Relaxed structures from a DFT study of a Si vacancy near the interface of pseudomorphic Si0.75Ge0.25 on Si(001)

They can include metastable forms and reference structures, such as a clean host or a free molecule. Learned potentials proposed many of the starting structures, and made any amorphous part.

A periodic cell (Ge30Si209, charge -4), relaxed in r2SCAN:
239
Lattice="12.174 0 0 0 12.174 0 0 0 32.9198" pbc="T T T"
Si 7.927 0.585 0.706
Si 11.572 1.843 0.707
Si 3.048 3.018 0.724
Si 6.686 4.272 0.707
Ge 10.349 5.462 0.733
Si 1.835 6.674 0.721
Si 5.476 7.914 0.72
Ge 9.127 9.124 0.727
Ge 0.635 10.297 0.702
Si 4.277 11.554 0.728
Ge 0.024 0.011 2.106
Si 3.67 1.198 2.101
Ge 7.317 2.425 2.107
Si 10.974 3.615 2.129
Si 2.417 4.836 2.074
Si 6.112 6.094 2.073
Si 9.754 7.298 2.14
Si 1.238 8.467 2.124
Si 4.865 9.726 2.104
Si 8.488 10.963 2.115
Si 1.88 0.582 3.491
Si 5.478 1.771 3.492
Si 9.172 3.001 3.509
Si 0.617 4.257 3.475
Ge 4.257 5.478 3.46
Si 7.917 6.69 3.461
Si 11.589 7.88 3.495
Si 3.05 9.116 3.487
Si 6.682 10.331 3.484
Ge 10.33 11.543 3.53
Si 7.304 8.496 4.819
Si 9.726 1.208 4.934
Ge 1.22 2.41 4.883
Ge 4.879 3.603 4.902
Ge 8.538 4.854 4.881
Si 0.018 6.06 4.869
Si 3.627 7.301 4.867
Si 11.005 9.685 4.873
Si 2.486 10.945 4.861
Si 6.096 12.144 4.877
Si 1.833 6.663 6.246
Ge 5.492 7.858 6.243
Ge 9.15 9.066 6.225
Si 7.894 0.587 6.274
Si 11.552 1.799 6.295
Si 3.036 3.019 6.305
Si 6.71 4.233 6.298
Si 10.399 5.448 6.265
Ge 0.665 10.321 6.286
Si 4.281 11.561 6.255
Si 3.668 1.191 7.641
Si 7.306 2.403 7.645
Si 2.436 4.853 7.633
Si 9.736 7.231 7.625
Si 0.021 0.001 7.673
Si 10.966 3.63 7.653
Si 6.09 6.029 7.669
Si 1.285 8.452 7.67
Ge 4.91 9.735 7.684
Ge 8.518 10.911 7.692
Si 1.863 0.58 9.027
Si 5.486 1.795 9.012
Si 9.127 3.025 9.009
Si 0.619 4.25 9.015
Si 4.242 5.429 9.012
Si 7.922 6.682 8.992
Ge 11.564 7.906 9.012
Si 10.384 11.563 9.041
Si 6.736 10.2 9.141
Ge 3.111 9.001 9.153
Si 8.457 4.849 10.335
Si 9.727 1.21 10.374
Si 1.269 2.429 10.369
Si 4.878 3.62 10.367
Si 0.014 6.066 10.395
Si 10.967 9.759 10.424
Si 2.436 10.921 10.409
Ge 6.127 12.128 10.403
Ge 7.176 8.298 10.623
Ge 3.901 7.134 10.674
Ge 11.585 1.809 11.746
Si 6.588 4.514 11.723
Ge 10.279 5.546 11.724
Si 9.113 9.196 11.739
Si 7.92 0.71 11.793
Si 3.067 3.019 11.761
Si 1.818 6.646 11.764
Si 0.628 10.329 11.773
Ge 4.293 11.397 11.829
Si 5.829 6.749 12.663
Si 3.642 1.164 13.125
Si 7.26 2.619 13.065
Si 2.435 4.854 13.143
Si 9.674 7.401 13.131
Si 1.262 8.506 13.121
Si 8.501 11.015 13.137
Ge 10.933 3.693 13.156
Ge 5 9.371 13.18
Si 0.01 12.137 13.151
Si 4.304 5.663 14.337
Si 7.731 6.84 14.329
Si 1.828 0.591 14.5
Ge 5.466 1.899 14.488
Si 9.044 3.143 14.495
Si 0.627 4.277 14.504
Ge 11.549 7.973 14.485
Si 3.036 9.141 14.543
Si 6.696 10.403 14.536
Si 10.332 11.59 14.492
Si 4.862 3.823 15.785
Si 8.419 5.017 15.77
Si 6.077 0.042 15.886
Ge 9.69 1.277 15.864
Ge 1.216 2.443 15.889
Ge 0 6.102 15.904
Si 3.62 7.318 15.881
Si 7.316 8.578 15.871
Si 10.934 9.803 15.899
Si 2.418 10.966 15.883
Si 3.086 3.137 17.212
Si 6.672 4.339 17.2
Si 10.257 5.524 17.207
Si 5.467 7.96 17.215
Si 4.244 11.606 17.234
Si 7.866 0.644 17.274
Si 11.533 1.868 17.276
Si 1.841 6.731 17.289
Si 9.12 9.166 17.258
Si 0.591 10.397 17.254
Si 12.15 0.04 18.625
Si 3.656 1.282 18.577
Si 7.279 2.504 18.587
Si 10.905 3.709 18.595
Si 2.426 4.9 18.63
Si 6.07 6.141 18.597
Si 9.726 7.34 18.613
Si 1.204 8.566 18.618
Si 4.856 9.775 18.597
Si 8.503 10.99 18.621
Si 1.823 0.665 19.954
Si 5.469 1.873 19.964
Si 9.102 3.083 19.973
Si 0.577 4.299 19.963
Si 4.257 5.518 19.978
Si 7.896 6.733 19.973
Si 11.554 7.942 19.977
Si 3.035 9.174 19.973
Si 6.677 10.378 19.976
Si 10.328 11.598 19.986
Si 6.075 0.039 21.33
Si 9.717 1.254 21.339
Si 1.194 2.473 21.33
Si 4.859 3.688 21.34
Si 8.505 4.906 21.34
Si 12.164 6.119 21.342
Si 3.642 7.343 21.339
Si 7.289 8.554 21.343
Si 10.941 9.767 21.342
Si 2.428 11.006 21.327
Si 7.899 0.635 22.705
Si 11.55 1.853 22.701
Si 3.026 3.077 22.696
Si 6.686 4.287 22.708
Si 10.337 5.505 22.704
Si 1.819 6.725 22.704
Si 5.467 7.941 22.708
Si 9.118 9.155 22.708
Si 0.602 10.381 22.695
Si 4.252 11.601 22.699
Si 12.162 0.025 24.066
Si 3.638 1.248 24.063
Si 7.294 2.458 24.071
Si 10.947 3.677 24.069
Si 2.425 4.896 24.068
Si 6.077 6.112 24.071
Si 9.73 7.327 24.072
Si 1.21 8.552 24.064
Si 4.86 9.77 24.065
Si 8.511 10.982 24.071
Si 1.817 0.63 25.431
Si 5.468 1.845 25.432
Si 9.124 3.059 25.435
Si 0.602 4.281 25.434
Si 4.254 5.495 25.434
Si 7.907 6.711 25.437
Si 11.56 7.934 25.432
Si 3.038 9.153 25.43
Si 6.687 10.366 25.434
Si 10.341 11.584 25.435
Si 6.078 0.016 26.798
Si 9.735 1.233 26.802
Si 1.213 2.453 26.799
Si 4.864 3.667 26.799
Si 8.515 4.88 26.8
Si 12.168 6.104 26.799
Si 3.646 7.322 26.795
Si 7.3 8.536 26.799
Si 10.951 9.755 26.799
Si 2.429 10.976 26.796
Si 7.907 0.617 28.163
Si 11.565 1.838 28.166
Si 3.043 3.053 28.165
Si 6.691 4.264 28.166
Si 10.344 5.482 28.163
Si 1.825 6.707 28.163
Si 5.476 7.918 28.16
Si 9.128 9.14 28.165
Si 0.608 10.358 28.162
Si 4.256 11.575 28.166
Si 0.004 0.008 29.528
Si 3.653 1.226 29.534
Si 7.3 2.436 29.533
Si 10.956 3.659 29.538
Si 2.436 4.879 29.528
Si 6.079 6.088 29.529
Si 9.732 7.305 29.525
Si 1.219 8.531 29.529
Si 4.87 9.742 29.522
Si 8.52 10.965 29.531
Si 1.831 0.608 30.898
Si 5.48 1.824 30.907
Si 9.128 3.038 30.899
Si 0.618 4.263 30.897
Si 4.259 5.477 30.904
Si 7.905 6.693 30.89
Si 11.565 7.905 30.882
Si 3.054 9.124 30.893
Si 6.694 10.348 30.892
Si 10.353 11.572 30.89
Si 10.956 9.73 32.227
Si 2.477 10.958 32.248
Si 9.748 1.214 32.27
Si 1.225 2.434 32.264
Si 4.863 3.647 32.273
Si 8.498 4.861 32.25
Si 0.021 6.091 32.256
Si 3.653 7.3 32.274
Si 7.278 8.511 32.25
Si 6.094 12.165 32.27

A periodic cell (Ge30Si209, charge -3, net moment 1 μB), relaxed in r2SCAN:
239
Lattice="12.174 0 0 0 12.174 0 0 0 32.9198" pbc="T T T"
Si 7.907 0.616 0.702
Si 11.556 1.87 0.706
Si 3.032 3.049 0.727
Si 6.674 4.304 0.705
Ge 10.337 5.491 0.73
Si 1.824 6.704 0.73
Si 5.462 7.946 0.728
Ge 9.111 9.155 0.732
Ge 0.619 10.326 0.71
Si 4.258 11.585 0.736
Ge -0.001 0.045 2.111
Si 3.645 1.237 2.108
Ge 7.302 2.462 2.103
Si 10.96 3.649 2.124
Si 2.402 4.868 2.083
Si 6.098 6.127 2.076
Si 9.739 7.328 2.138
Si 1.225 8.504 2.135
Si 4.848 9.764 2.115
Si 8.461 11.002 2.112
Si 1.843 0.639 3.5
Si 5.459 1.826 3.487
Si 9.152 3.057 3.502
Si 0.595 4.295 3.481
Ge 4.241 5.524 3.466
Si 7.9 6.735 3.463
Si 11.567 7.92 3.495
Si 3.031 9.175 3.504
Si 6.66 10.386 3.496
Ge 10.289 11.603 3.527
Si 7.285 8.545 4.82
Si 10.961 9.74 4.848
Si 6.079 0.044 4.882
Si 9.698 1.28 4.934
Ge 1.178 2.46 4.912
Ge 4.861 3.653 4.908
Ge 8.517 4.903 4.884
Si 12.165 6.099 4.872
Si 3.606 7.352 4.87
Si 2.461 11.021 4.874
Si 1.806 6.71 6.239
Ge 5.473 7.916 6.245
Ge 9.128 9.116 6.23
Si 7.867 0.7 6.282
Si 11.493 1.875 6.334
Si 3.014 3.072 6.307
Si 6.692 4.289 6.305
Si 10.374 5.491 6.276
Ge 0.6 10.404 6.252
Si 4.258 11.682 6.263
Si 2.409 4.899 7.629
Si 9.715 7.275 7.633
Si 1.198 8.527 7.6
Ge 4.879 9.831 7.633
Ge 8.527 11.016 7.641
Si 12.153 0.062 7.68
Si 3.676 1.306 7.705
Si 7.279 2.5 7.705
Si 10.886 3.7 7.723
Si 6.067 6.085 7.673
Si 1.828 0.652 9.015
Si 0.601 4.284 9.014
Si 4.229 5.437 9.008
Si 7.919 6.677 9.003
Ge 11.548 7.939 9.021
Ge 2.999 9.159 9.014
Si 6.704 10.418 9.04
Si 5.465 2.014 9.128
Si 9.029 3.171 9.142
Si 10.347 11.631 9.067
Ge 6.108 0.101 10.412
Si 9.678 1.285 10.407
Si 1.24 2.465 10.377
Si 0.034 6.091 10.398
Ge 3.68 7.279 10.399
Ge 7.295 8.534 10.374
Si 10.935 9.79 10.427
Si 2.385 10.996 10.387
Si 4.952 3.857 10.604
Si 8.278 4.974 10.583
Si 3.056 3.034 11.747
Ge 10.306 5.552 11.714
Ge 11.571 1.82 11.758
Si 1.841 6.641 11.789
Si 5.622 7.531 11.76
Si 9.114 9.199 11.788
Si 0.612 10.336 11.772
Ge 4.261 11.478 11.78
Si 7.881 0.819 11.85
Si 6.399 5.153 12.425
Si 3.641 1.192 13.136
Si 1.263 8.497 13.109
Ge 4.961 9.497 13.119
Si 8.497 11.056 13.135
Si 7.211 2.763 13.151
Ge 10.922 3.688 13.177
Si 2.463 4.817 13.166
Si 9.691 7.351 13.155
Si 0.009 12.135 13.155
Si 4.465 5.346 14.297
Si 7.819 6.489 14.292
Si 1.849 0.539 14.498
Ge 5.499 1.796 14.525
Si 9.072 3.058 14.546
Si 0.64 4.237 14.503
Ge 11.573 7.93 14.49
Si 3.075 9.024 14.513
Si 6.748 10.276 14.513
Si 10.351 11.54 14.502
Si 3.751 7.146 15.764
Si 7.332 8.359 15.755
Ge 9.727 1.2 15.891
Ge 1.238 2.389 15.894
Si 4.855 3.65 15.887
Si 8.539 4.894 15.88
Ge 0.032 6.05 15.911
Si 10.954 9.744 15.897
Si 2.463 10.881 15.855
Si 6.093 12.083 15.88
Si 6.708 4.238 17.226
Si 1.933 6.648 17.222
Si 5.51 7.852 17.176
Si 9.115 9.046 17.192
Si 0.63 10.317 17.237
Si 4.266 11.509 17.241
Si 7.885 0.544 17.266
Si 11.57 1.793 17.292
Si 3.084 3.019 17.281
Si 10.343 5.439 17.279
Si 3.669 1.17 18.613
Si 7.304 2.405 18.599
Si 10.964 3.622 18.639
Si 2.454 4.836 18.632
Si 6.103 6.056 18.596
Si 9.757 7.277 18.616
Si 1.263 8.476 18.58
Si 4.888 9.67 18.576
Si 8.52 10.877 18.587
Si 0.021 12.131 18.622
Si 1.843 0.575 19.983
Si 5.491 1.792 19.977
Si 9.129 3.002 19.978
Si 0.622 4.236 19.989
Si 4.285 5.452 19.98
Si 7.923 6.668 19.971
Si 11.599 7.881 19.957
Si 3.067 9.095 19.964
Si 6.699 10.296 19.962
Si 10.351 11.509 19.957
Si 9.745 1.17 21.328
Si 1.232 2.406 21.344
Si 4.882 3.622 21.342
Si 8.527 4.838 21.337
Si 0.011 6.064 21.344
Si 3.664 7.276 21.342
Si 7.312 8.487 21.343
Si 10.978 9.701 21.332
Si 2.455 10.921 21.337
Si 6.101 12.133 21.33
Si 7.922 0.574 22.7
Si 11.57 1.796 22.696
Si 3.054 3.022 22.708
Si 6.705 4.235 22.707
Si 10.353 5.455 22.701
Si 1.836 6.676 22.707
Si 5.486 7.889 22.709
Si 9.144 9.102 22.699
Si 0.623 10.323 22.701
Si 4.275 11.54 22.703
Si 3.663 1.195 24.068
Si 7.314 2.406 24.065
Si 10.962 3.627 24.064
Si 2.441 4.849 24.071
Si 6.093 6.063 24.073
Si 9.745 7.28 24.07
Si 1.225 8.502 24.073
Si 4.879 9.718 24.072
Si 8.534 10.929 24.069
Si 0.009 12.151 24.067
Si 1.832 0.597 25.433
Si 5.486 1.809 25.433
Si 9.136 3.025 25.433
Si 0.611 4.246 25.433
Si 4.265 5.463 25.437
Si 7.918 6.679 25.437
Si 11.569 7.898 25.436
Si 3.049 9.12 25.436
Si 6.704 10.331 25.436
Si 10.356 11.551 25.435
Si 9.745 1.205 26.802
Si 1.222 2.425 26.8
Si 4.874 3.637 26.798
Si 8.523 4.851 26.8
Si 0.001 6.073 26.801
Si 3.654 7.293 26.799
Si 7.309 8.507 26.802
Si 10.96 9.727 26.802
Si 2.439 10.948 26.8
Si 6.091 12.159 26.8
Si 7.913 0.604 28.165
Si 11.569 1.826 28.168
Si 3.046 3.042 28.166
Si 6.694 4.253 28.167
Si 10.345 5.469 28.165
Si 1.827 6.694 28.164
Si 5.479 7.906 28.163
Si 9.131 9.128 28.168
Si 0.612 10.345 28.164
Si 4.261 11.563 28.167
Si 0.004 0 29.53
Si 3.652 1.219 29.534
Si 7.299 2.429 29.534
Si 10.957 3.651 29.54
Si 2.437 4.872 29.53
Si 6.079 6.081 29.53
Si 9.732 7.298 29.528
Si 1.219 8.523 29.532
Si 4.87 9.734 29.526
Si 8.519 10.957 29.534
Si 1.825 0.616 30.901
Si 5.471 1.834 30.907
Si 9.122 3.046 30.898
Si 0.613 4.272 30.9
Si 4.253 5.487 30.907
Si 7.899 6.704 30.892
Si 11.559 7.914 30.886
Si 3.048 9.133 30.898
Si 6.686 10.357 30.896
Si 10.348 11.579 30.893
Si 8.491 4.874 32.249
Si 10.947 9.743 32.233
Si 6.078 0.006 32.271
Si 9.737 1.226 32.27
Si 1.216 2.446 32.266
Si 4.853 3.661 32.275
Si 0.016 6.107 32.26
Si 3.646 7.314 32.281
Si 7.268 8.525 32.255
Si 2.466 10.97 32.255

A periodic cell (Ge30Si209, charge -3, net moment 1 μB), relaxed in r2SCAN:
239
Lattice="12.174 0 0 0 12.174 0 0 0 32.9198" pbc="T T T"
Si 7.927 0.586 0.707
Si 11.573 1.843 0.708
Si 3.048 3.018 0.724
Si 6.687 4.272 0.708
Ge 10.349 5.462 0.733
Si 1.836 6.674 0.721
Si 5.476 7.914 0.719
Ge 9.127 9.124 0.727
Ge 0.635 10.298 0.701
Si 4.277 11.554 0.727
Ge 0.025 0.011 2.107
Si 3.67 1.199 2.1
Ge 7.318 2.425 2.108
Si 10.974 3.616 2.129
Si 2.418 4.837 2.074
Si 6.113 6.095 2.073
Si 9.756 7.298 2.139
Si 1.239 8.469 2.123
Si 4.866 9.726 2.104
Si 8.488 10.964 2.114
Si 1.879 0.583 3.492
Si 5.478 1.771 3.492
Si 9.172 3.001 3.51
Si 0.618 4.258 3.474
Ge 4.258 5.478 3.461
Si 7.919 6.691 3.461
Si 11.59 7.88 3.495
Si 3.05 9.116 3.486
Si 6.682 10.331 3.483
Ge 10.331 11.544 3.53
Si 7.305 8.496 4.818
Si 9.727 1.208 4.935
Ge 1.22 2.411 4.883
Ge 4.88 3.604 4.902
Ge 8.539 4.854 4.881
Si 0.02 6.061 4.869
Si 3.628 7.302 4.866
Si 11.006 9.686 4.873
Si 2.486 10.946 4.861
Si 6.097 12.145 4.877
Si 1.834 6.663 6.247
Ge 5.493 7.859 6.242
Ge 9.151 9.066 6.225
Si 7.894 0.587 6.275
Si 11.554 1.799 6.295
Si 3.037 3.02 6.305
Si 6.712 4.233 6.297
Si 10.401 5.448 6.264
Ge 0.665 10.321 6.286
Si 4.282 11.561 6.254
Si 3.669 1.191 7.641
Si 7.306 2.403 7.645
Si 2.438 4.853 7.634
Si 9.739 7.231 7.624
Si 0.022 0.001 7.673
Si 10.967 3.631 7.653
Si 6.092 6.03 7.667
Si 1.287 8.453 7.672
Ge 4.911 9.735 7.683
Ge 8.519 10.91 7.692
Si 1.865 0.58 9.028
Si 5.486 1.794 9.012
Si 9.128 3.025 9.008
Si 0.62 4.25 9.015
Si 4.246 5.428 9.011
Si 7.925 6.681 8.99
Ge 11.566 7.906 9.013
Si 10.385 11.562 9.04
Si 6.734 10.2 9.14
Ge 3.114 9.001 9.155
Si 8.459 4.85 10.333
Si 9.727 1.21 10.374
Si 1.269 2.428 10.369
Si 4.879 3.619 10.367
Si 0.016 6.067 10.396
Si 10.967 9.759 10.424
Si 2.437 10.921 10.41
Ge 6.127 12.127 10.403
Ge 7.178 8.298 10.619
Ge 3.903 7.132 10.674
Ge 11.585 1.809 11.746
Si 6.589 4.514 11.721
Ge 10.28 5.546 11.723
Si 9.113 9.196 11.739
Si 7.919 0.71 11.792
Si 3.067 3.018 11.761
Si 1.818 6.647 11.767
Si 0.627 10.328 11.774
Ge 4.294 11.397 11.83
Si 5.827 6.746 12.66
Si 3.642 1.164 13.126
Si 7.259 2.62 13.064
Si 2.434 4.853 13.145
Si 9.675 7.401 13.13
Si 1.262 8.507 13.123
Si 8.5 11.016 13.137
Ge 10.933 3.693 13.155
Ge 4.999 9.371 13.181
Si 0.009 12.137 13.151
Si 4.303 5.663 14.338
Si 7.73 6.841 14.327
Si 1.827 0.59 14.501
Ge 5.466 1.9 14.488
Si 9.043 3.142 14.495
Si 0.625 4.276 14.504
Ge 11.548 7.973 14.486
Si 3.035 9.141 14.545
Si 6.694 10.404 14.536
Si 10.331 11.59 14.493
Si 4.862 3.823 15.785
Si 8.417 5.017 15.768
Si 6.076 0.043 15.886
Ge 9.69 1.277 15.864
Ge 1.216 2.443 15.889
Ge 12.173 6.101 15.904
Si 3.619 7.317 15.882
Si 7.314 8.578 15.871
Si 10.934 9.803 15.9
Si 2.418 10.966 15.884
Si 3.085 3.136 17.212
Si 6.671 4.339 17.201
Si 10.255 5.523 17.206
Si 5.466 7.959 17.216
Si 4.244 11.606 17.235
Si 7.865 0.644 17.274
Si 11.532 1.868 17.276
Si 1.839 6.73 17.29
Si 9.119 9.166 17.257
Si 0.59 10.397 17.255
Si 12.149 0.04 18.625
Si 3.655 1.282 18.578
Si 7.278 2.504 18.588
Si 10.904 3.709 18.595
Si 2.425 4.9 18.63
Si 6.07 6.141 18.597
Si 9.726 7.34 18.613
Si 1.203 8.566 18.619
Si 4.856 9.775 18.598
Si 8.502 10.99 18.621
Si 1.822 0.665 19.954
Si 5.468 1.872 19.965
Si 9.101 3.083 19.973
Si 0.576 4.299 19.962
Si 4.256 5.517 19.979
Si 7.895 6.733 19.973
Si 11.553 7.942 19.977
Si 3.035 9.173 19.973
Si 6.676 10.378 19.977
Si 10.328 11.597 19.987
Si 6.075 0.039 21.331
Si 9.716 1.254 21.339
Si 1.193 2.473 21.33
Si 4.859 3.688 21.341
Si 8.505 4.906 21.34
Si 12.164 6.119 21.342
Si 3.641 7.342 21.34
Si 7.289 8.553 21.343
Si 10.941 9.767 21.343
Si 2.427 11.005 21.327
Si 7.898 0.635 22.705
Si 11.55 1.853 22.701
Si 3.026 3.077 22.696
Si 6.685 4.287 22.708
Si 10.337 5.505 22.704
Si 1.818 6.724 22.704
Si 5.467 7.94 22.707
Si 9.118 9.155 22.709
Si 0.602 10.381 22.695
Si 4.251 11.601 22.699
Si 12.162 0.025 24.066
Si 3.638 1.248 24.064
Si 7.294 2.458 24.071
Si 10.947 3.677 24.069
Si 2.425 4.896 24.069
Si 6.077 6.112 24.072
Si 9.73 7.327 24.071
Si 1.209 8.552 24.064
Si 4.86 9.769 24.065
Si 8.511 10.981 24.071
Si 1.817 0.63 25.431
Si 5.467 1.845 25.432
Si 9.123 3.058 25.435
Si 0.602 4.281 25.434
Si 4.254 5.495 25.434
Si 7.907 6.71 25.436
Si 11.56 7.933 25.432
Si 3.037 9.152 25.43
Si 6.687 10.366 25.434
Si 10.341 11.584 25.435
Si 6.078 0.016 26.798
Si 9.735 1.233 26.802
Si 1.212 2.453 26.8
Si 4.864 3.667 26.799
Si 8.515 4.88 26.8
Si 12.168 6.104 26.799
Si 3.646 7.322 26.795
Si 7.3 8.536 26.798
Si 10.951 9.755 26.799
Si 2.429 10.976 26.796
Si 7.907 0.617 28.163
Si 11.564 1.838 28.167
Si 3.043 3.053 28.165
Si 6.691 4.265 28.166
Si 10.344 5.482 28.163
Si 1.825 6.707 28.163
Si 5.476 7.918 28.159
Si 9.128 9.14 28.165
Si 0.608 10.358 28.162
Si 4.255 11.575 28.165
Si 0.004 0.008 29.528
Si 3.653 1.227 29.534
Si 7.3 2.437 29.533
Si 10.956 3.659 29.538
Si 2.436 4.879 29.528
Si 6.079 6.089 29.528
Si 9.732 7.306 29.525
Si 1.219 8.531 29.529
Si 4.871 9.742 29.522
Si 8.52 10.965 29.531
Si 1.831 0.609 30.898
Si 5.479 1.824 30.907
Si 9.128 3.038 30.899
Si 0.618 4.263 30.897
Si 4.259 5.477 30.904
Si 7.905 6.694 30.89
Si 11.564 7.905 30.882
Si 3.055 9.125 30.892
Si 6.693 10.348 30.892
Si 10.353 11.572 30.89
Si 10.956 9.731 32.228
Si 2.477 10.958 32.248
Si 9.748 1.214 32.27
Si 1.225 2.434 32.264
Si 4.863 3.648 32.273
Si 8.498 4.862 32.25
Si 0.021 6.092 32.256
Si 3.653 7.301 32.274
Si 7.279 8.512 32.251
Si 6.094 12.166 32.27

A periodic cell (Ge30Si209, charge -2), relaxed in r2SCAN:
239
Lattice="12.174 0 0 0 12.174 0 0 0 32.9198" pbc="T T T"
Si 7.926 0.586 0.708
Si 11.573 1.842 0.709
Si 3.049 3.018 0.724
Si 6.688 4.272 0.709
Ge 10.35 5.462 0.733
Si 1.836 6.674 0.721
Si 5.477 7.914 0.719
Ge 9.128 9.124 0.729
Ge 0.636 10.299 0.702
Si 4.277 11.553 0.727
Ge 0.024 0.01 2.108
Si 3.669 1.198 2.1
Ge 7.317 2.425 2.109
Si 10.974 3.615 2.128
Si 2.419 4.837 2.074
Si 6.112 6.095 2.074
Si 9.756 7.297 2.139
Si 1.238 8.469 2.123
Si 4.866 9.726 2.104
Si 8.488 10.963 2.115
Si 1.878 0.581 3.493
Si 5.477 1.769 3.493
Si 9.172 3 3.51
Si 0.618 4.255 3.474
Ge 4.258 5.476 3.462
Si 7.919 6.689 3.461
Si 11.591 7.878 3.495
Si 3.051 9.114 3.486
Si 6.682 10.329 3.484
Ge 10.33 11.541 3.53
Si 7.305 8.494 4.819
Si 9.725 1.205 4.935
Ge 1.218 2.409 4.883
Ge 4.878 3.602 4.903
Ge 8.538 4.852 4.881
Si 0.02 6.058 4.869
Si 3.627 7.299 4.867
Si 11.004 9.684 4.874
Si 2.485 10.943 4.861
Si 6.095 12.142 4.877
Si 1.834 6.658 6.247
Ge 5.492 7.855 6.242
Ge 9.15 9.062 6.226
Si 7.892 0.583 6.275
Si 11.552 1.794 6.296
Si 3.035 3.015 6.306
Si 6.711 4.228 6.297
Si 10.401 5.444 6.262
Ge 0.664 10.317 6.287
Si 4.28 11.557 6.255
Si 3.667 1.186 7.642
Si 7.304 2.399 7.646
Si 2.436 4.849 7.636
Si 9.739 7.226 7.623
Si 10.964 3.626 7.653
Si 6.091 6.026 7.666
Si 1.285 8.448 7.672
Ge 4.908 9.731 7.683
Ge 8.517 10.906 7.692
Si 0.021 12.17 7.674
Si 1.863 0.573 9.029
Si 5.484 1.789 9.014
Si 9.126 3.019 9.009
Si 0.618 4.244 9.016
Si 4.246 5.422 9.011
Si 7.924 6.676 8.988
Ge 11.565 7.901 9.013
Si 10.382 11.557 9.041
Si 6.733 10.195 9.139
Ge 3.113 8.995 9.155
Si 8.457 4.846 10.333
Si 9.725 1.205 10.375
Si 1.266 2.422 10.37
Si 4.877 3.613 10.368
Si 0.015 6.061 10.396
Si 10.963 9.753 10.425
Si 2.434 10.914 10.411
Ge 6.125 12.121 10.403
Ge 7.175 8.293 10.615
Ge 3.901 7.127 10.674
Ge 11.582 1.803 11.746
Si 6.587 4.51 11.722
Ge 10.278 5.54 11.723
Si 9.108 9.191 11.739
Si 7.916 0.705 11.793
Si 3.065 3.012 11.762
Si 1.816 6.642 11.77
Si 0.624 10.322 11.775
Ge 4.292 11.389 11.83
Si 5.821 6.743 12.664
Si 3.64 1.157 13.127
Si 7.257 2.616 13.065
Si 2.433 4.847 13.146
Si 9.671 7.395 13.129
Si 1.258 8.502 13.125
Si 8.497 11.01 13.137
Ge 10.931 3.688 13.155
Ge 4.995 9.365 13.186
Si 0.007 12.132 13.152
Si 4.299 5.658 14.342
Si 7.726 6.836 14.329
Si 1.825 0.586 14.501
Ge 5.463 1.896 14.489
Si 9.041 3.138 14.495
Si 0.623 4.271 14.505
Ge 11.543 7.968 14.487
Si 3.031 9.135 14.548
Si 6.692 10.399 14.538
Si 10.328 11.585 14.493
Si 4.861 3.818 15.787
Si 8.416 5.013 15.769
Si 6.075 0.039 15.886
Ge 9.689 1.274 15.864
Ge 1.215 2.439 15.89
Ge 12.171 6.098 15.904
Si 3.616 7.313 15.885
Si 7.313 8.575 15.873
Si 10.932 9.8 15.901
Si 2.417 10.963 15.886
Si 3.083 3.133 17.214
Si 6.669 4.336 17.202
Si 10.254 5.521 17.206
Si 5.465 7.956 17.218
Si 4.243 11.603 17.236
Si 7.864 0.641 17.274
Si 11.531 1.865 17.276
Si 1.836 6.728 17.292
Si 9.117 9.164 17.259
Si 0.589 10.394 17.256
Si 12.148 0.039 18.626
Si 3.655 1.28 18.58
Si 7.278 2.502 18.589
Si 10.904 3.708 18.596
Si 2.425 4.898 18.632
Si 6.07 6.139 18.599
Si 9.726 7.338 18.614
Si 1.203 8.564 18.621
Si 4.856 9.774 18.6
Si 8.502 10.989 18.622
Si 1.821 0.664 19.955
Si 5.468 1.872 19.966
Si 9.1 3.082 19.973
Si 0.576 4.298 19.963
Si 4.256 5.517 19.98
Si 7.895 6.732 19.974
Si 11.553 7.942 19.979
Si 3.034 9.172 19.975
Si 6.676 10.377 19.978
Si 10.327 11.597 19.988
Si 6.076 0.039 21.332
Si 9.717 1.254 21.34
Si 1.194 2.473 21.331
Si 4.86 3.688 21.342
Si 8.506 4.906 21.342
Si 12.165 6.119 21.343
Si 3.642 7.342 21.341
Si 7.291 8.554 21.344
Si 10.941 9.767 21.344
Si 2.428 11.006 21.328
Si 7.899 0.636 22.706
Si 11.55 1.854 22.701
Si 3.027 3.078 22.697
Si 6.686 4.288 22.709
Si 10.338 5.506 22.704
Si 1.819 6.725 22.705
Si 5.468 7.941 22.709
Si 9.119 9.156 22.71
Si 0.602 10.382 22.696
Si 4.252 11.601 22.7
Si 12.163 0.027 24.067
Si 3.64 1.249 24.065
Si 7.296 2.459 24.072
Si 10.948 3.678 24.07
Si 2.427 4.898 24.07
Si 6.079 6.113 24.073
Si 9.732 7.328 24.072
Si 1.211 8.553 24.066
Si 4.862 9.771 24.066
Si 8.512 10.983 24.072
Si 1.818 0.632 25.431
Si 5.469 1.847 25.433
Si 9.125 3.06 25.436
Si 0.604 4.283 25.435
Si 4.256 5.497 25.435
Si 7.91 6.713 25.437
Si 11.562 7.935 25.433
Si 3.039 9.154 25.431
Si 6.688 10.368 25.435
Si 10.342 11.586 25.436
Si 6.08 0.018 26.799
Si 9.737 1.235 26.804
Si 1.214 2.455 26.801
Si 4.866 3.669 26.8
Si 8.517 4.883 26.802
Si 12.17 6.107 26.801
Si 3.648 7.324 26.795
Si 7.303 8.538 26.799
Si 10.953 9.757 26.801
Si 2.431 10.978 26.797
Si 7.908 0.619 28.164
Si 11.566 1.84 28.168
Si 3.045 3.055 28.166
Si 6.692 4.267 28.167
Si 10.346 5.485 28.165
Si 1.827 6.709 28.163
Si 5.478 7.92 28.159
Si 9.129 9.142 28.166
Si 0.61 10.36 28.163
Si 4.257 11.578 28.166
Si 0.006 0.01 29.529
Si 3.654 1.229 29.535
Si 7.302 2.439 29.534
Si 10.958 3.662 29.539
Si 2.438 4.881 29.529
Si 6.08 6.092 29.528
Si 9.734 7.308 29.526
Si 1.221 8.533 29.529
Si 4.873 9.744 29.522
Si 8.521 10.967 29.532
Si 1.832 0.61 30.898
Si 5.481 1.825 30.907
Si 9.129 3.04 30.899
Si 0.62 4.265 30.897
Si 4.261 5.479 30.904
Si 7.906 6.696 30.89
Si 11.566 7.907 30.883
Si 3.057 9.126 30.892
Si 6.695 10.349 30.893
Si 10.355 11.573 30.891
Si 10.957 9.733 32.23
Si 2.478 10.958 32.248
Si 9.749 1.215 32.271
Si 1.226 2.435 32.265
Si 4.864 3.649 32.274
Si 8.499 4.863 32.251
Si 0.022 6.094 32.257
Si 3.654 7.302 32.274
Si 7.28 8.513 32.252
Si 6.095 12.167 32.27
